Relaxed structures from a DFT study of the Al vacancy on Al-terminated CsCl-type RuAl(100)

They can include metastable forms and reference structures, such as a clean host or a free molecule. Learned potentials proposed many of the starting structures, and made any amorphous part.

A slab (Al63Ru48), relaxed in r2SCAN with the first 48 atoms held:
111
Lattice="11.9321 0 0 0 11.9321 0 0 0 24" pbc="T T F"
Al 1.491 1.491 6.5
Al 4.474 1.491 6.5
Al 7.458 1.491 6.5
Al 10.441 1.491 6.5
Al 1.491 4.474 6.5
Al 4.474 4.474 6.5
Al 7.458 4.474 6.5
Al 10.441 4.474 6.5
Al 1.491 7.458 6.5
Al 4.474 7.458 6.5
Al 7.458 7.458 6.5
Al 10.441 7.458 6.5
Al 1.491 10.441 6.5
Al 4.474 10.441 6.5
Al 7.458 10.441 6.5
Al 10.441 10.441 6.5
Ru 0 0 7.992
Ru 2.983 0 7.992
Ru 5.966 0 7.992
Ru 8.949 0 7.992
Ru 0 2.983 7.992
Ru 2.983 2.983 7.992
Ru 5.966 2.983 7.992
Ru 8.949 2.983 7.992
Ru 0 5.966 7.992
Ru 2.983 5.966 7.992
Ru 5.966 5.966 7.992
Ru 8.949 5.966 7.992
Ru 0 8.949 7.992
Ru 2.983 8.949 7.992
Ru 5.966 8.949 7.992
Ru 8.949 8.949 7.992
Al 1.491 1.491 9.483
Al 4.474 1.491 9.483
Al 7.458 1.491 9.483
Al 10.441 1.491 9.483
Al 1.491 4.474 9.483
Al 4.474 4.474 9.483
Al 7.458 4.474 9.483
Al 10.441 4.474 9.483
Al 1.491 7.458 9.483
Al 4.474 7.458 9.483
Al 7.458 7.458 9.483
Al 10.441 7.458 9.483
Al 1.491 10.441 9.483
Al 4.474 10.441 9.483
Al 7.458 10.441 9.483
Al 10.441 10.441 9.483
Ru 2.989 2.989 10.964
Ru 5.968 2.988 10.968
Ru 8.947 2.988 10.968
Ru 11.926 2.989 10.964
Ru 2.988 5.968 10.968
Ru 5.966 5.966 10.978
Ru 8.95 5.966 10.978
Ru 11.927 5.968 10.968
Ru 2.988 8.947 10.968
Ru 5.966 8.95 10.978
Ru 8.95 8.95 10.978
Ru 11.927 8.947 10.968
Ru 2.989 11.926 10.964
Ru 5.968 11.927 10.968
Ru 8.947 11.927 10.968
Ru 11.926 11.926 10.964
Al 1.492 1.491 12.403
Al 4.492 1.491 12.42
Al 7.458 1.491 12.432
Al 10.423 1.491 12.42
Al 1.491 4.492 12.42
Al 7.458 4.48 12.446
Al 1.492 7.457 12.432
Al 4.48 7.457 12.446
Al 10.435 7.457 12.446
Al 1.491 10.423 12.42
Al 7.458 10.435 12.446
Al 4.462 4.462 12.45
Al 10.454 4.462 12.45
Al 7.458 7.458 12.457
Al 4.462 10.454 12.45
Al 10.454 10.453 12.45
Ru 5.966 0.005 13.998
Ru 8.95 0.005 13.998
Ru 0.052 0.052 13.956
Ru 2.931 0.052 13.956
Ru 0.052 2.931 13.956
Ru 2.931 2.931 13.956
Ru 5.966 2.978 13.998
Ru 8.95 2.978 13.998
Ru 0.005 5.965 13.998
Ru 2.978 5.965 13.998
Ru 5.955 5.955 14.023
Ru 8.96 5.955 14.023
Ru 0.005 8.95 13.998
Ru 2.978 8.95 13.998
Ru 5.955 8.96 14.023
Ru 8.96 8.96 14.023
Al 4.44 1.491 15.231
Al 7.458 1.491 15.235
Al 10.475 1.491 15.232
Al 1.491 4.44 15.232
Al 4.419 4.419 15.214
Al 10.496 4.419 15.214
Al 7.458 4.466 15.243
Al 1.491 7.457 15.235
Al 4.466 7.457 15.243
Al 7.458 7.457 15.239
Al 10.449 7.457 15.243
Al 7.458 10.449 15.243
Al 1.491 10.475 15.232
Al 4.419 10.496 15.214
Al 10.496 10.496 15.214
